Relaxed point defects in UO5Tl4 (I4/m)

Each is one defect in a periodic cell, named by the atoms that it adds and removes. Nearby atoms may have rearranged, and its site needn't be the most stable one. Unless it was free, the lattice is the bulk crystal's, which may come from another functional.

N in place of one O atom (NO24Tl20U5, charge +1), loosely relaxed in r2SCAN:
50
Lattice="0 9.4811 0 -9.4811 0 0 -4.7406 4.7406 10.9392" pbc="T T T"
Tl -7.551 3.988 0.063
O -8.465 0.945 1.375
N -9.373 9.54 2.045
Tl -10.381 2.896 2.138
O -3.422 3.216 2.129
Tl -2.95 8.575 2.123
O -6.297 3.36 2.155
U -4.767 4.737 2.179
O -3.25 6.105 2.213
O -6.143 6.243 2.187
Tl -8.64 6.717 2.238
Tl -6.266 10.422 2.471
O -10.875 8.141 4.133
Tl -11.252 5.646 4.262
Tl -7.605 3.89 4.386
O -4.815 4.632 4.379
Tl -5.561 7.629 4.352
O -8.015 7.988 4.406
U -9.402 9.506 4.386
O -10.771 11.042 4.439
Tl -3.733 11.385 4.424
O -7.889 10.866 4.461
O -3.111 6.116 6.375
Tl -2.832 8.598 6.448
Tl -10.357 2.951 6.52
U -4.696 4.798 6.548
O -6.047 6.33 6.535
Tl -8.53 6.592 6.523
O -3.343 3.257 6.63
O -9.576 9.296 6.55
Tl -6.497 10.429 6.592
O -6.213 3.453 6.749
Tl -11.308 5.674 8.538
O -10.842 11.011 8.65
Tl -3.796 11.184 8.603
O -4.472 5.097 8.715
Tl -5.657 7.703 8.712
U -9.521 9.443 8.721
O -7.971 10.78 8.663
Tl -7.818 13.24 8.716
O -8.178 7.905 8.786
O -11.1 8.124 8.786
O -12.991 12.679 10.689
O -6.163 6.141 10.779
O -6.439 12.741 10.828
U -4.876 14.113 10.776
Tl -8.66 6.542 10.901
O -9.625 9.562 10.913
Tl -6.618 10.332 10.912
Tl -10.437 12.346 10.913

N in place of one O atom (NO24Tl20U5, charge +3), loosely relaxed in r2SCAN:
50
Lattice="0 9.4811 0 -9.4811 0 0 -4.7406 4.7406 10.9392" pbc="T T T"
Tl -7.565 3.946 0.025
O -8.336 0.864 1.384
N -9.257 9.693 2.003
O -3.422 3.202 2.105
O -6.298 3.371 2.134
Tl -1.002 3.059 2.179
U -4.779 4.739 2.176
O -3.266 6.099 2.22
Tl -2.959 8.515 2.175
O -6.156 6.255 2.271
Tl -8.568 6.547 2.308
Tl -6.115 10.496 2.591
O -10.842 8.144 4.159
Tl -11.265 5.655 4.307
O -8.005 8.075 4.283
Tl -7.623 3.907 4.428
O -4.787 4.562 4.359
Tl -5.548 7.645 4.369
U -9.402 9.521 4.447
Tl -3.713 1.94 4.471
O -7.93 10.9 4.505
O -10.789 11 4.47
O -3.143 6.116 6.355
Tl -2.836 8.587 6.437
Tl -10.371 2.982 6.532
U -4.714 4.792 6.508
O -6.074 6.325 6.457
O -3.342 3.245 6.605
Tl -8.544 6.611 6.555
O -9.514 9.225 6.58
Tl -6.484 10.453 6.598
O -6.232 3.459 6.72
Tl -11.327 5.687 8.542
Tl -3.754 11.124 8.537
Tl -5.685 7.727 8.635
O -10.814 11.017 8.606
O -4.523 5.095 8.666
U -9.512 9.436 8.739
O -7.953 10.761 8.654
Tl -7.866 13.22 8.655
O -11.098 8.134 8.803
O -8.179 7.884 8.861
O -13.111 12.67 10.683
U -4.945 14.066 10.663
O -6.081 6.145 10.799
O -6.513 12.76 10.84
Tl -8.652 6.507 10.912
O -9.673 9.63 10.927
Tl -6.616 10.332 10.872
Tl -10.432 12.296 10.908

N in place of one O atom (NO24Tl20U5, atomic moments summing to 0.8 μB), loosely relaxed in r2SCAN:
50
Lattice="0 9.4811 0 -9.4811 0 0 -4.7406 4.7406 10.9392" pbc="T T T"
Tl -3.866 1.854 0.035
Tl -7.634 3.874 0.022
O -4.738 4.733 0.013
Tl -1.823 5.599 0.029
Tl -5.597 7.621 0.022
Tl -10.337 2.748 2.179
O -3.305 3.234 2.192
O -6.22 3.353 2.189
U -4.732 4.737 2.184
O -3.244 6.122 2.177
O -6.157 6.24 2.178
Tl -8.61 6.723 2.196
Tl -2.792 8.647 2.187
N -9.471 9.479 2.19
Tl -6.67 10.311 2.189
Tl -7.64 3.871 4.341
Tl -11.306 5.605 4.345
Tl -5.599 7.623 4.337
Tl -3.858 11.331 4.35
O -4.724 4.737 4.358
O -8.052 7.975 4.434
O -10.974 8.063 4.418
U -9.469 9.478 4.408
O -7.965 10.896 4.4
O -10.887 10.981 4.43
Tl -10.379 2.902 6.549
O -6.266 3.387 6.544
O -3.193 6.082 6.549
O -6.085 6.274 6.55
Tl -2.904 8.569 6.539
Tl -6.568 10.382 6.543
O -3.372 3.198 6.568
U -4.731 4.736 6.554
Tl -8.557 6.577 6.554
O -9.457 9.485 6.568
O -4.742 4.73 8.733
O -10.833 11.01 8.74
Tl -7.627 3.835 8.763
Tl -11.304 5.641 8.766
Tl -5.639 7.634 8.755
O -8.11 7.947 8.757
O -11.001 8.126 8.754
U -9.47 9.478 8.754
O -7.942 10.832 8.764
Tl -3.823 11.317 8.759
U -4.731 4.736 10.899
O -12.721 6.157 10.89
O -6.155 6.227 10.874
O -12.79 12.726 10.884
O -6.224 12.795 10.913

N in place of one O atom (NO24Tl20U5, charge +2, atomic moments summing to 0.7 μB), loosely relaxed in r2SCAN:
50
Lattice="0 9.4811 0 -9.4811 0 0 -4.7406 4.7406 10.9392" pbc="T T T"
Tl -7.528 3.999 0.027
O -8.5 0.925 1.459
N -9.326 9.529 2.026
O -3.409 3.2 2.112
O -6.283 3.367 2.143
Tl -2.944 8.549 2.134
Tl -0.95 3.069 2.155
U -4.754 4.736 2.172
O -3.237 6.098 2.208
O -6.135 6.252 2.202
Tl -8.565 6.582 2.279
Tl -6.186 10.455 2.507
O -10.864 8.151 4.173
Tl -11.249 5.672 4.295
O -10.723 11.036 4.336
Tl -7.605 3.862 4.399
O -4.792 4.617 4.356
Tl -5.542 7.642 4.356
O -8.025 7.997 4.359
U -9.387 9.502 4.435
Tl -3.696 11.381 4.423
O -7.866 10.847 4.482
O -3.12 6.126 6.356
Tl -10.357 2.948 6.514
U -4.697 4.795 6.508
O -6.05 6.329 6.49
Tl -8.519 6.572 6.537
Tl -2.844 8.594 6.463
O -3.337 3.254 6.604
O -9.566 9.314 6.571
Tl -6.471 10.436 6.594
O -6.217 3.453 6.709
Tl -11.298 5.685 8.512
Tl -3.77 11.177 8.566
O -4.493 5.114 8.666
Tl -5.662 7.73 8.654
U -9.509 9.446 8.731
O -7.951 10.776 8.661
O -10.823 11.022 8.662
Tl -7.84 13.229 8.662
O -8.175 7.898 8.788
O -11.094 8.129 8.786
O -13.015 12.732 10.684
U -4.898 14.108 10.681
O -6.124 6.127 10.802
O -6.451 12.756 10.761
Tl -8.662 6.535 10.889
O -9.622 9.576 10.916
Tl -6.608 10.346 10.865
Tl -10.399 12.338 10.912
